Relaxed structures from a DFT study of these cases:
- SiHCl3 adsorbed on amorphous Al2O3 with 7.2 OH per nm²
- the reaction O-H* + SiHCl3 → O-SiHCl2* + HCl on amorphous Al2O3 with 7.2 OH per nm²
- the reaction SiHCl3 → SiHCl2* + Cl* on amorphous Al2O3 with 7.2 OH per nm²
- the reaction O-H* + SiHCl3 → O-SiCl3* + H2 on amorphous Al2O3 with 7.2 OH per nm²

They can include metastable forms and reference structures, such as a clean host or a free molecule. Learned potentials proposed many of the starting structures, and made any amorphous part.

A slab (Al36Cl3H15O61Si), relaxed in r2SCAN+rVV10 with the first 52 atoms held:
116
Lattice="10.3634 0 0 -0.0736 10.699 0 0 0 30" pbc="T T F"
H 0.559 4.656 6
H 9.607 0.713 6.198
H 5.632 10.403 6.731
O 0.467 5.129 6.828
O 9.748 10.666 6.761
H 9.216 6.821 7.071
O 5.081 10.394 7.52
H 5.85 3.325 7.611
H 1.074 0.032 7.696
O 8.667 6.339 7.703
O 9.895 2.857 7.856
O 7.309 9.059 7.923
O 7.394 1.112 8.008
O 5.21 2.731 8.013
O 2.407 3.369 8.13
Al 9.449 4.684 8.081
Al 1.776 5.05 8.104
O 2.843 6.349 8.106
Al 8.641 10.293 8.097
O 1.708 0.529 8.281
Al 1.059 2.227 8.485
Al 5.694 1.061 8.626
O 7.882 4.029 8.639
O 9.609 8.793 8.656
Al 8.473 2.212 8.85
Al 5.698 9.097 8.78
Al 8.071 7.672 8.858
O 3.776 9.044 9.201
Al 3.864 3.176 9.336
O 0.419 4.942 9.326
O 9.387 0.712 9.424
Al 3.141 7.388 9.432
O 4.031 1.361 9.509
O 6.329 7.542 9.528
Al 2.936 10.63 9.5
O 5.972 10.427 9.972
Al 6.879 4.149 10.114
O 0.801 2.328 10.245
O 5.134 4.168 10.174
Al 10.305 8.272 10.16
O 1.593 7.613 10.329
O 9.011 7.104 10.36
O 7.605 2.534 10.503
O 2.728 4.054 10.619
Al 0.226 0.58 10.739
O 4.096 6.629 10.674
Al 0.954 4.024 10.782
O 1.936 10.629 10.955
O 7.274 5.504 11.122
Al 5.875 6.843 11.183
O 9.971 9.604 11.252
Al 4.009 4.947 11.604
Al 5.886 10.117 11.638
Al 8.894 5.936 11.705
O 10.06 4.554 11.953
Al 8.01 1.807 12.087
Al 1.987 7.278 12.083
O 9.728 1.307 12.202
O 6.363 8.445 12.188
O 4.386 10.541 12.484
O 6.886 0.542 12.58
O 2.467 5.65 12.566
O 5.237 5.966 12.617
O 0.268 7.425 12.668
Al 2.552 10.386 12.699
O 4.49 3.596 12.798
Al 10.092 9.131 12.901
O 2.745 8.528 13.069
O 7.623 3.092 13.209
O 2.285 1.449 13.287
O 8.613 5.918 13.517
O 0.887 10.229 13.527
Al 0.381 1.209 13.708
Al 3.5 2.548 13.789
Al 6.007 3.344 13.793
Al 9.687 4.359 13.819
Al 7.059 8.506 13.865
O 8.805 8.613 13.95
Al 5.328 0.225 14.037
O 0.155 2.872 14.345
Al 2.248 5.423 14.305
Al 5.13 6.152 14.322
O 5.06 1.911 14.48
Al 9.947 7.045 14.469
O 0.542 5.506 14.552
H 1.622 3.355 14.822
O 2.566 3.724 14.779
O 6.489 7.148 14.799
O 6.58 9.974 14.789
O 9.407 0.803 14.946
O 6.034 4.72 14.922
O 3.497 6.567 14.863
O 3.789 10.056 14.875
Al 2.829 8.365 14.967
Al 7.636 5.641 15.108
O 0.974 8.023 15.171
O 8.635 4.161 15.387
Al 9.155 2.483 15.643
Al 8.001 10.619 15.684
H 3.644 10.446 15.764
O 8.844 6.757 15.946
H 1.564 1.392 16.031
H 0.948 8.164 16.133
O 7.616 1.589 16.299
H 8.556 7.605 16.352
O 2.826 8.443 16.72
H 6.854 1.894 16.796
O 8.379 9.385 16.833
O 10.219 2.495 17.144
H 3.308 9.039 17.29
Si 1.507 1.721 17.465
H 9.006 9.591 17.531
Cl 3.643 0.939 17.58
H 10.065 3.232 17.747
Cl 2.084 3.474 18.416
Cl 0.73 0.249 18.687

A slab (Al36Cl3H15O61Si), relaxed in r2SCAN+rVV10 with the first 52 atoms held:
116
Lattice="10.3634 0 0 -0.0736 10.699 0 0 0 30" pbc="T T F"
H 0.559 4.656 6
H 9.607 0.713 6.198
H 5.632 10.403 6.731
O 0.467 5.129 6.828
O 9.748 10.666 6.761
H 9.216 6.821 7.071
O 5.081 10.394 7.52
H 5.85 3.325 7.611
H 1.074 0.032 7.696
O 8.667 6.339 7.703
O 9.895 2.857 7.856
O 7.309 9.059 7.923
O 7.394 1.112 8.008
O 5.21 2.731 8.013
O 2.407 3.369 8.13
Al 9.449 4.684 8.081
Al 1.776 5.05 8.104
O 2.843 6.349 8.106
Al 8.641 10.293 8.097
O 1.708 0.529 8.281
Al 1.059 2.227 8.485
Al 5.694 1.061 8.626
O 7.882 4.029 8.639
O 9.609 8.793 8.656
Al 8.473 2.212 8.85
Al 5.698 9.097 8.78
Al 8.071 7.672 8.858
O 3.776 9.044 9.201
Al 3.864 3.176 9.336
O 0.419 4.942 9.326
O 9.387 0.712 9.424
Al 3.141 7.388 9.432
O 4.031 1.361 9.509
O 6.329 7.542 9.528
Al 2.936 10.63 9.5
O 5.972 10.427 9.972
Al 6.879 4.149 10.114
O 0.801 2.328 10.245
O 5.134 4.168 10.174
Al 10.305 8.272 10.16
O 1.593 7.613 10.329
O 9.011 7.104 10.36
O 7.605 2.534 10.503
O 2.728 4.054 10.619
Al 0.226 0.58 10.739
O 4.096 6.629 10.674
Al 0.954 4.024 10.782
O 1.936 10.629 10.955
O 7.274 5.504 11.122
Al 5.875 6.843 11.183
O 9.971 9.604 11.252
Al 4.009 4.947 11.604
Al 5.89 10.124 11.644
Al 8.892 5.935 11.704
O 10.065 4.56 11.955
Al 8.015 1.807 12.087
Al 1.988 7.279 12.081
O 9.736 1.312 12.2
O 6.362 8.445 12.188
O 4.388 10.539 12.499
O 6.907 0.534 12.574
O 2.467 5.649 12.561
O 5.236 5.967 12.617
O 0.275 7.436 12.678
Al 2.551 10.39 12.7
O 4.488 3.6 12.806
Al 10.09 9.14 12.902
O 2.752 8.522 13.071
O 7.625 3.096 13.205
O 2.287 1.453 13.279
O 8.619 5.927 13.516
O 0.888 10.233 13.526
Al 0.385 1.217 13.707
Al 3.504 2.542 13.795
Al 6.011 3.338 13.793
Al 9.693 4.368 13.821
Al 7.057 8.509 13.864
O 8.806 8.62 13.955
Al 5.302 0.211 14.068
O 0.161 2.881 14.344
Al 2.251 5.404 14.294
Al 5.136 6.143 14.32
O 5.066 1.908 14.477
Al 9.953 7.058 14.47
O 0.55 5.523 14.556
H 1.618 3.344 14.821
O 2.564 3.715 14.781
O 6.49 7.146 14.797
O 6.575 9.973 14.793
O 9.402 0.813 14.933
O 6.041 4.717 14.922
O 3.496 6.541 14.871
O 3.767 10.06 14.888
Al 2.851 8.348 14.954
Al 7.641 5.646 15.106
O 0.985 8.055 15.186
O 8.64 4.169 15.382
Al 9.156 2.489 15.643
Al 8 10.629 15.677
H 3.684 10.323 15.831
O 8.85 6.766 15.945
H 1.541 1.429 16.029
H 0.868 8.321 16.108
O 7.61 1.595 16.29
H 8.562 7.611 16.355
O 3.057 8.546 16.688
H 6.847 1.897 16.789
O 8.411 9.401 16.824
O 10.2 2.495 17.147
H 3.044 7.801 17.287
Cl 3.665 1.159 17.544
Si 1.542 1.79 17.46
H 8.978 9.637 17.563
H 10.009 3.201 17.776
Cl 1.996 3.603 18.402
Cl 0.814 0.311 18.71

A slab (Al36Cl3H15O61Si), relaxed in r2SCAN+rVV10 with the first 52 atoms held:
116
Lattice="10.3634 0 0 -0.0736 10.699 0 0 0 30" pbc="T T F"
H 0.559 4.656 6
H 9.607 0.713 6.198
H 5.632 10.403 6.731
O 0.467 5.129 6.828
O 9.748 10.666 6.761
H 9.216 6.821 7.071
O 5.081 10.394 7.52
H 5.85 3.325 7.611
H 1.074 0.032 7.696
O 8.667 6.339 7.703
O 9.895 2.857 7.856
O 7.309 9.059 7.923
O 7.394 1.112 8.008
O 5.21 2.731 8.013
O 2.407 3.369 8.13
Al 9.449 4.684 8.081
Al 1.776 5.05 8.104
O 2.843 6.349 8.106
Al 8.641 10.293 8.097
O 1.708 0.529 8.281
Al 1.059 2.227 8.485
Al 5.694 1.061 8.626
O 7.882 4.029 8.639
O 9.609 8.793 8.656
Al 8.473 2.212 8.85
Al 5.698 9.097 8.78
Al 8.071 7.672 8.858
O 3.776 9.044 9.201
Al 3.864 3.176 9.336
O 0.419 4.942 9.326
O 9.387 0.712 9.424
Al 3.141 7.388 9.432
O 4.031 1.361 9.509
O 6.329 7.542 9.528
Al 2.936 10.63 9.5
O 5.972 10.427 9.972
Al 6.879 4.149 10.114
O 0.801 2.328 10.245
O 5.134 4.168 10.174
Al 10.305 8.272 10.16
O 1.593 7.613 10.329
O 9.011 7.104 10.36
O 7.605 2.534 10.503
O 2.728 4.054 10.619
Al 0.226 0.58 10.739
O 4.096 6.629 10.674
Al 0.954 4.024 10.782
O 1.936 10.629 10.955
O 7.274 5.504 11.122
Al 5.875 6.843 11.183
O 9.971 9.604 11.252
Al 4.009 4.947 11.604
Al 5.888 10.122 11.642
Al 8.893 5.937 11.701
O 10.051 4.546 11.949
Al 8.017 1.816 12.087
Al 1.985 7.262 12.083
O 9.743 1.323 12.215
O 6.373 8.449 12.193
O 4.389 10.534 12.499
O 6.89 0.554 12.575
O 2.476 5.646 12.572
O 5.233 5.973 12.623
O 0.259 7.411 12.654
Al 2.555 10.389 12.685
O 4.519 3.565 12.761
Al 10.097 9.115 12.896
O 2.728 8.53 13.061
O 7.643 3.122 13.185
O 2.312 1.419 13.325
O 8.606 5.922 13.512
O 0.88 10.219 13.53
Al 0.405 1.199 13.71
Al 3.498 2.585 13.821
Al 6.015 3.334 13.776
Al 9.664 4.358 13.803
Al 7.062 8.504 13.874
Al 5.349 0.228 14.045
O 8.814 8.612 13.96
O 0.297 2.914 14.319
Al 2.264 5.351 14.317
Al 5.122 6.142 14.328
O 5.077 1.91 14.489
O 0.542 5.506 14.531
Al 9.951 7.031 14.46
H 1.235 3.249 14.647
O 2.625 3.731 14.788
O 6.486 7.144 14.807
O 6.632 9.994 14.786
O 6.043 4.713 14.915
O 3.485 6.57 14.884
Al 2.837 8.335 14.938
O 3.912 9.958 14.904
O 9.435 0.909 14.958
Al 7.635 5.627 15.097
O 0.966 8.041 15.162
O 8.652 4.135 15.351
Al 8.052 10.647 15.663
Al 9.169 2.509 15.849
O 8.849 6.733 15.944
H 3.94 10.045 15.876
H 0.798 8.422 16.034
H 2.118 1.343 16.333
O 7.618 1.559 16.358
H 8.573 7.579 16.354
O 2.954 8.653 16.688
O 8.513 9.406 16.787
H 6.855 1.808 16.884
O 10.23 2.512 17.216
H 2.882 7.947 17.328
H 8.946 9.656 17.605
Si 2.503 1.536 17.73
H 0.009 3.347 17.664
Cl 4.472 0.883 17.857
Cl 2.594 3.476 18.343
Cl 1.45 0.382 19.021

A slab (Al36Cl3H15O61Si), relaxed in r2SCAN+rVV10 with the first 52 atoms held:
116
Lattice="10.3634 0 0 -0.0736 10.699 0 0 0 30" pbc="T T F"
H 0.559 4.656 6
H 9.607 0.713 6.198
H 5.632 10.403 6.731
O 0.467 5.129 6.828
O 9.748 10.666 6.761
H 9.216 6.821 7.071
O 5.081 10.394 7.52
H 5.85 3.325 7.611
H 1.074 0.032 7.696
O 8.667 6.339 7.703
O 9.895 2.857 7.856
O 7.309 9.059 7.923
O 7.394 1.112 8.008
O 5.21 2.731 8.013
O 2.407 3.369 8.13
Al 9.449 4.684 8.081
Al 1.776 5.05 8.104
O 2.843 6.349 8.106
Al 8.641 10.293 8.097
O 1.708 0.529 8.281
Al 1.059 2.227 8.485
Al 5.694 1.061 8.626
O 7.882 4.029 8.639
O 9.609 8.793 8.656
Al 8.473 2.212 8.85
Al 5.698 9.097 8.78
Al 8.071 7.672 8.858
O 3.776 9.044 9.201
Al 3.864 3.176 9.336
O 0.419 4.942 9.326
O 9.387 0.712 9.424
Al 3.141 7.388 9.432
O 4.031 1.361 9.509
O 6.329 7.542 9.528
Al 2.936 10.63 9.5
O 5.972 10.427 9.972
Al 6.879 4.149 10.114
O 0.801 2.328 10.245
O 5.134 4.168 10.174
Al 10.305 8.272 10.16
O 1.593 7.613 10.329
O 9.011 7.104 10.36
O 7.605 2.534 10.503
O 2.728 4.054 10.619
Al 0.226 0.58 10.739
O 4.096 6.629 10.674
Al 0.954 4.024 10.782
O 1.936 10.629 10.955
O 7.274 5.504 11.122
Al 5.875 6.843 11.183
O 9.971 9.604 11.252
Al 4.009 4.947 11.604
Al 5.887 10.122 11.641
Al 8.893 5.935 11.701
O 10.052 4.543 11.953
Al 8.02 1.816 12.087
Al 1.986 7.268 12.08
O 9.748 1.323 12.228
O 6.372 8.449 12.191
O 4.387 10.537 12.495
O 6.892 0.554 12.571
O 2.472 5.65 12.561
O 5.233 5.971 12.619
O 0.265 7.419 12.659
Al 2.551 10.395 12.685
O 4.517 3.564 12.765
Al 10.096 9.122 12.898
O 2.731 8.533 13.058
O 7.645 3.121 13.185
O 2.304 1.428 13.31
O 8.607 5.928 13.509
O 0.879 10.221 13.542
Al 0.405 1.2 13.735
Al 3.496 2.577 13.827
Al 6.016 3.332 13.776
Al 9.658 4.357 13.809
Al 7.064 8.506 13.872
Al 5.346 0.226 14.039
O 8.816 8.614 13.959
Al 2.26 5.358 14.302
Al 5.125 6.137 14.324
O 0.289 2.913 14.366
O 5.078 1.906 14.49
O 0.54 5.506 14.53
Al 9.955 7.037 14.46
H 1.234 3.255 14.659
O 2.623 3.74 14.777
O 6.483 7.146 14.804
O 6.627 9.992 14.779
O 6.047 4.714 14.908
O 3.488 6.56 14.872
Al 2.85 8.326 14.931
O 3.918 9.946 14.899
O 9.425 0.921 14.987
Al 7.633 5.638 15.092
O 0.983 8.035 15.171
O 8.639 4.148 15.346
Al 8.026 10.664 15.67
Al 9.132 2.524 15.866
O 8.849 6.745 15.942
H 3.936 10.02 15.871
H 0.852 8.334 16.08
O 7.552 1.583 16.317
H 8.564 7.59 16.347
O 3.001 8.598 16.689
Cl 2.287 1.157 16.762
H 6.763 1.86 16.788
O 8.457 9.425 16.804
H 1.736 4.097 17.209
O 10.057 2.582 17.334
H 3.072 7.855 17.288
H 8.946 9.663 17.593
Si 2.4 2.93 17.771
Cl 4.421 3.384 17.801
H 9.757 3.187 18.014
Cl 1.858 2.643 19.715

A slab (Al36Cl3H15O61Si), relaxed in r2SCAN+rVV10 with the first 52 atoms held:
116
Lattice="10.3634 0 0 -0.0736 10.699 0 0 0 30" pbc="T T F"
H 0.559 4.656 6
H 9.607 0.713 6.198
H 5.632 10.403 6.731
O 0.467 5.129 6.828
O 9.748 10.666 6.761
H 9.216 6.821 7.071
O 5.081 10.394 7.52
H 5.85 3.325 7.611
H 1.074 0.032 7.696
O 8.667 6.339 7.703
O 9.895 2.857 7.856
O 7.309 9.059 7.923
O 7.394 1.112 8.008
O 5.21 2.731 8.013
O 2.407 3.369 8.13
Al 9.449 4.684 8.081
Al 1.776 5.05 8.104
O 2.843 6.349 8.106
Al 8.641 10.293 8.097
O 1.708 0.529 8.281
Al 1.059 2.227 8.485
Al 5.694 1.061 8.626
O 7.882 4.029 8.639
O 9.609 8.793 8.656
Al 8.473 2.212 8.85
Al 5.698 9.097 8.78
Al 8.071 7.672 8.858
O 3.776 9.044 9.201
Al 3.864 3.176 9.336
O 0.419 4.942 9.326
O 9.387 0.712 9.424
Al 3.141 7.388 9.432
O 4.031 1.361 9.509
O 6.329 7.542 9.528
Al 2.936 10.63 9.5
O 5.972 10.427 9.972
Al 6.879 4.149 10.114
O 0.801 2.328 10.245
O 5.134 4.168 10.174
Al 10.305 8.272 10.16
O 1.593 7.613 10.329
O 9.011 7.104 10.36
O 7.605 2.534 10.503
O 2.728 4.054 10.619
Al 0.226 0.58 10.739
O 4.096 6.629 10.674
Al 0.954 4.024 10.782
O 1.936 10.629 10.955
O 7.274 5.504 11.122
Al 5.875 6.843 11.183
O 9.971 9.604 11.252
Al 4.009 4.947 11.604
Al 5.892 10.125 11.645
Al 8.892 5.935 11.704
O 10.064 4.559 11.955
Al 8.019 1.806 12.085
Al 1.986 7.278 12.082
O 9.74 1.314 12.199
O 6.361 8.442 12.187
O 4.389 10.537 12.505
O 6.919 0.529 12.568
O 2.465 5.648 12.56
O 5.235 5.965 12.616
O 0.272 7.435 12.677
Al 2.549 10.387 12.699
O 4.488 3.598 12.806
Al 10.087 9.14 12.902
O 2.75 8.521 13.073
O 7.627 3.093 13.206
O 2.287 1.449 13.281
O 8.617 5.927 13.516
O 0.887 10.232 13.526
Al 0.385 1.216 13.707
Al 3.503 2.542 13.794
Al 6.012 3.333 13.794
Al 9.691 4.367 13.821
Al 7.054 8.507 13.862
O 8.803 8.621 13.955
Al 5.288 0.203 14.081
O 0.161 2.88 14.344
Al 2.249 5.402 14.293
Al 5.134 6.14 14.32
O 5.063 1.905 14.478
Al 9.951 7.057 14.47
O 0.549 5.522 14.555
H 1.613 3.342 14.816
O 2.56 3.712 14.78
O 6.488 7.144 14.796
O 6.57 9.97 14.791
O 9.401 0.812 14.931
O 6.04 4.714 14.921
O 3.494 6.538 14.871
O 3.759 10.056 14.899
Al 2.847 8.343 14.957
Al 7.64 5.644 15.105
O 0.98 8.054 15.187
O 8.64 4.168 15.382
Al 9.153 2.488 15.642
Al 7.998 10.627 15.672
H 3.673 10.32 15.841
O 8.848 6.764 15.945
H 1.534 1.417 16.033
H 0.862 8.317 16.11
O 7.607 1.593 16.284
H 8.559 7.61 16.354
O 3.052 8.535 16.693
H 6.845 1.894 16.785
O 8.408 9.4 16.821
O 10.195 2.494 17.147
H 3.045 7.786 17.286
Cl 3.66 1.157 17.547
Si 1.536 1.788 17.461
H 8.971 9.636 17.563
H 10.008 3.207 17.769
Cl 1.993 3.605 18.393
Cl 0.807 0.317 18.721

A slab (Al36H14O61), relaxed in r2SCAN+rVV10 with the first 52 atoms held:
111
Lattice="10.3634 0 0 -0.0736 10.699 0 0 0 30" pbc="T T F"
H 0.559 4.656 6
H 9.607 0.713 6.198
H 5.632 10.403 6.731
O 0.467 5.129 6.828
O 9.748 10.666 6.761
H 9.216 6.821 7.071
O 5.081 10.394 7.52
H 5.85 3.325 7.611
H 1.074 0.032 7.696
O 8.667 6.339 7.703
O 9.895 2.857 7.856
O 7.309 9.059 7.923
O 7.394 1.112 8.008
O 5.21 2.731 8.013
O 2.407 3.369 8.13
Al 9.449 4.684 8.081
Al 1.776 5.05 8.104
O 2.843 6.349 8.106
Al 8.641 10.293 8.097
O 1.708 0.529 8.281
Al 1.059 2.227 8.485
Al 5.694 1.061 8.626
O 7.882 4.029 8.639
O 9.609 8.793 8.656
Al 8.473 2.212 8.85
Al 5.698 9.097 8.78
Al 8.071 7.672 8.858
O 3.776 9.044 9.201
Al 3.864 3.176 9.336
O 0.419 4.942 9.326
O 9.387 0.712 9.424
Al 3.141 7.388 9.432
O 4.031 1.361 9.509
O 6.329 7.542 9.528
Al 2.936 10.63 9.5
O 5.972 10.427 9.972
Al 6.879 4.149 10.114
O 0.801 2.328 10.245
O 5.134 4.168 10.174
Al 10.305 8.272 10.16
O 1.593 7.613 10.329
O 9.011 7.104 10.36
O 7.605 2.534 10.503
O 2.728 4.054 10.619
Al 0.226 0.58 10.739
O 4.096 6.629 10.674
Al 0.954 4.024 10.782
O 1.936 10.629 10.955
O 7.274 5.504 11.122
Al 5.875 6.843 11.183
O 9.971 9.604 11.252
Al 4.009 4.947 11.604
Al 5.878 10.12 11.64
Al 8.894 5.927 11.706
O 10.069 4.555 11.956
Al 8.004 1.817 12.092
Al 1.992 7.277 12.081
O 9.725 1.311 12.205
O 6.368 8.453 12.196
O 4.381 10.547 12.498
O 6.868 0.555 12.583
O 2.481 5.653 12.57
O 5.236 5.975 12.62
O 0.283 7.436 12.67
Al 2.548 10.4 12.683
O 4.491 3.603 12.81
Al 10.101 9.139 12.902
O 2.75 8.532 13.066
O 7.6 3.121 13.171
O 2.304 1.441 13.303
O 8.628 5.93 13.513
O 0.892 10.241 13.522
Al 0.376 1.227 13.716
Al 3.507 2.551 13.8
Al 6.013 3.346 13.808
Al 9.709 4.349 13.834
Al 7.075 8.516 13.875
Al 5.367 0.237 14.033
O 8.824 8.618 13.96
Al 2.262 5.397 14.303
Al 5.148 6.156 14.323
O 0.224 2.889 14.356
O 5.062 1.914 14.5
O 0.563 5.527 14.548
Al 9.959 7.049 14.458
O 2.588 3.717 14.81
O 6.503 7.154 14.805
O 6.627 9.997 14.791
H 1.63 3.345 14.859
O 6.041 4.727 14.934
O 3.504 6.557 14.885
Al 2.855 8.348 14.933
O 3.901 9.993 14.906
O 9.443 0.837 14.962
Al 7.661 5.628 15.104
O 0.997 8.052 15.175
O 8.653 4.152 15.352
Al 8.037 10.664 15.687
Al 9.273 2.523 15.792
O 8.864 6.76 15.942
H 3.931 10.05 15.878
H 0.859 8.33 16.089
O 7.636 1.601 16.315
H 8.566 7.602 16.344
O 3.029 8.609 16.691
O 8.41 9.407 16.829
H 7.011 1.883 16.983
O 10.197 2.625 17.244
H 3.067 7.858 17.282
H 0.235 1.86 17.65
H 8.807 9.608 17.676

A slab (Al36Cl2H14O61Si), relaxed in r2SCAN+rVV10 with the first 52 atoms held:
114
Lattice="10.3634 0 0 -0.0736 10.699 0 0 0 30" pbc="T T F"
H 0.559 4.656 6
H 9.607 0.713 6.198
H 5.632 10.403 6.731
O 0.467 5.129 6.828
O 9.748 10.666 6.761
H 9.216 6.821 7.071
O 5.081 10.394 7.52
H 5.85 3.325 7.611
H 1.074 0.032 7.696
O 8.667 6.339 7.703
O 9.895 2.857 7.856
O 7.309 9.059 7.923
O 7.394 1.112 8.008
O 5.21 2.731 8.013
O 2.407 3.369 8.13
Al 9.449 4.684 8.081
Al 1.776 5.05 8.104
O 2.843 6.349 8.106
Al 8.641 10.293 8.097
O 1.708 0.529 8.281
Al 1.059 2.227 8.485
Al 5.694 1.061 8.626
O 7.882 4.029 8.639
O 9.609 8.793 8.656
Al 8.473 2.212 8.85
Al 5.698 9.097 8.78
Al 8.071 7.672 8.858
O 3.776 9.044 9.201
Al 3.864 3.176 9.336
O 0.419 4.942 9.326
O 9.387 0.712 9.424
Al 3.141 7.388 9.432
O 4.031 1.361 9.509
O 6.329 7.542 9.528
Al 2.936 10.63 9.5
O 5.972 10.427 9.972
Al 6.879 4.149 10.114
O 0.801 2.328 10.245
O 5.134 4.168 10.174
Al 10.305 8.272 10.16
O 1.593 7.613 10.329
O 9.011 7.104 10.36
O 7.605 2.534 10.503
O 2.728 4.054 10.619
Al 0.226 0.58 10.739
O 4.096 6.629 10.674
Al 0.954 4.024 10.782
O 1.936 10.629 10.955
O 7.274 5.504 11.122
Al 5.875 6.843 11.183
O 9.971 9.604 11.252
Al 4.009 4.947 11.604
Al 5.876 10.118 11.64
Al 8.894 5.93 11.708
O 10.07 4.554 11.96
Al 8.003 1.813 12.091
Al 1.989 7.277 12.081
O 9.727 1.319 12.196
O 6.365 8.451 12.195
O 4.379 10.547 12.497
O 6.871 0.549 12.582
O 2.478 5.651 12.568
O 5.234 5.974 12.62
O 0.278 7.431 12.67
Al 2.546 10.398 12.687
O 4.487 3.602 12.808
Al 10.099 9.135 12.902
O 2.745 8.531 13.069
O 7.598 3.11 13.18
O 2.293 1.446 13.296
O 8.626 5.928 13.516
O 0.888 10.241 13.523
Al 0.373 1.226 13.705
Al 3.505 2.547 13.795
Al 6.008 3.345 13.809
Al 9.709 4.356 13.834
Al 7.07 8.515 13.874
Al 5.359 0.233 14.038
O 8.819 8.614 13.957
Al 2.261 5.399 14.3
Al 5.141 6.157 14.323
O 0.209 2.883 14.372
O 5.057 1.912 14.495
Al 9.952 7.051 14.466
O 0.562 5.527 14.554
O 2.586 3.716 14.807
O 6.498 7.152 14.802
O 6.617 9.991 14.793
O 9.403 0.834 14.915
H 1.636 3.344 14.866
O 6.033 4.728 14.931
O 3.497 6.558 14.884
Al 2.848 8.35 14.941
O 3.88 10.008 14.899
Al 7.65 5.632 15.107
O 0.985 8.057 15.18
O 8.642 4.151 15.349
Al 9.226 2.504 15.726
Al 8.034 10.643 15.691
O 8.857 6.752 15.946
H 3.893 10.08 15.872
H 0.816 8.404 16.066
O 7.646 1.586 16.338
H 8.574 7.594 16.364
O 3.039 8.632 16.685
O 8.449 9.391 16.815
H 7.116 1.852 17.093
O 10.193 2.522 17.188
H 3.005 7.92 17.322
H 8.864 9.64 17.646
Si 9.995 2.398 18.745
Cl 8.125 3.087 19.308
Cl 10.091 0.422 19.356
H 0.623 3.128 19.544

A slab (Al36Cl2H14O61Si), relaxed in r2SCAN+rVV10 with the first 52 atoms held:
114
Lattice="10.3634 0 0 -0.0736 10.699 0 0 0 30" pbc="T T F"
H 0.559 4.656 6
H 9.607 0.713 6.198
H 5.632 10.403 6.731
O 0.467 5.129 6.828
O 9.748 10.666 6.761
H 9.216 6.821 7.071
O 5.081 10.394 7.52
H 5.85 3.325 7.611
H 1.074 0.032 7.696
O 8.667 6.339 7.703
O 9.895 2.857 7.856
O 7.309 9.059 7.923
O 7.394 1.112 8.008
O 5.21 2.731 8.013
O 2.407 3.369 8.13
Al 9.449 4.684 8.081
Al 1.776 5.05 8.104
O 2.843 6.349 8.106
Al 8.641 10.293 8.097
O 1.708 0.529 8.281
Al 1.059 2.227 8.485
Al 5.694 1.061 8.626
O 7.882 4.029 8.639
O 9.609 8.793 8.656
Al 8.473 2.212 8.85
Al 5.698 9.097 8.78
Al 8.071 7.672 8.858
O 3.776 9.044 9.201
Al 3.864 3.176 9.336
O 0.419 4.942 9.326
O 9.387 0.712 9.424
Al 3.141 7.388 9.432
O 4.031 1.361 9.509
O 6.329 7.542 9.528
Al 2.936 10.63 9.5
O 5.972 10.427 9.972
Al 6.879 4.149 10.114
O 0.801 2.328 10.245
O 5.134 4.168 10.174
Al 10.305 8.272 10.16
O 1.593 7.613 10.329
O 9.011 7.104 10.36
O 7.605 2.534 10.503
O 2.728 4.054 10.619
Al 0.226 0.58 10.739
O 4.096 6.629 10.674
Al 0.954 4.024 10.782
O 1.936 10.629 10.955
O 7.274 5.504 11.122
Al 5.875 6.843 11.183
O 9.971 9.604 11.252
Al 4.009 4.947 11.604
Al 5.875 10.121 11.64
Al 8.894 5.929 11.707
O 10.069 4.553 11.961
Al 8.007 1.813 12.092
Al 1.99 7.282 12.079
O 9.73 1.315 12.208
O 6.363 8.452 12.193
O 4.378 10.552 12.498
O 6.873 0.55 12.581
O 2.474 5.654 12.559
O 5.237 5.969 12.617
O 0.282 7.436 12.673
Al 2.545 10.401 12.685
O 4.486 3.6 12.813
Al 10.1 9.14 12.902
O 2.748 8.534 13.064
O 7.603 3.109 13.184
O 2.295 1.449 13.293
O 8.626 5.93 13.514
O 0.891 10.241 13.525
Al 0.381 1.226 13.725
Al 3.503 2.546 13.809
Al 6.008 3.343 13.807
Al 9.706 4.357 13.836
Al 7.071 8.515 13.87
Al 5.36 0.23 14.038
O 8.82 8.616 13.954
Al 2.256 5.405 14.289
Al 5.143 6.152 14.319
O 0.201 2.886 14.385
O 5.061 1.91 14.501
Al 9.956 7.057 14.465
O 0.559 5.529 14.554
O 2.583 3.73 14.798
O 6.496 7.152 14.798
O 6.621 9.99 14.789
H 1.638 3.35 14.866
O 6.037 4.726 14.931
O 3.5 6.55 14.872
Al 2.86 8.343 14.936
O 3.909 9.974 14.904
O 9.421 0.832 14.953
Al 7.65 5.641 15.102
O 0.996 8.058 15.181
O 8.638 4.163 15.356
Al 9.206 2.515 15.739
Al 8.028 10.645 15.69
O 8.855 6.766 15.942
H 3.936 10.037 15.877
H 0.858 8.363 16.088
O 7.616 1.598 16.301
H 8.565 7.61 16.351
O 3.064 8.571 16.687
O 8.405 9.396 16.83
Cl 2.405 1.221 16.927
H 6.979 1.875 16.959
O 10.095 2.551 17.246
H 3.072 7.824 17.283
H 8.946 9.623 17.591
Si 0.848 1.876 18.119
Cl 0.155 0.195 19.11
H 1.42 2.752 19.148
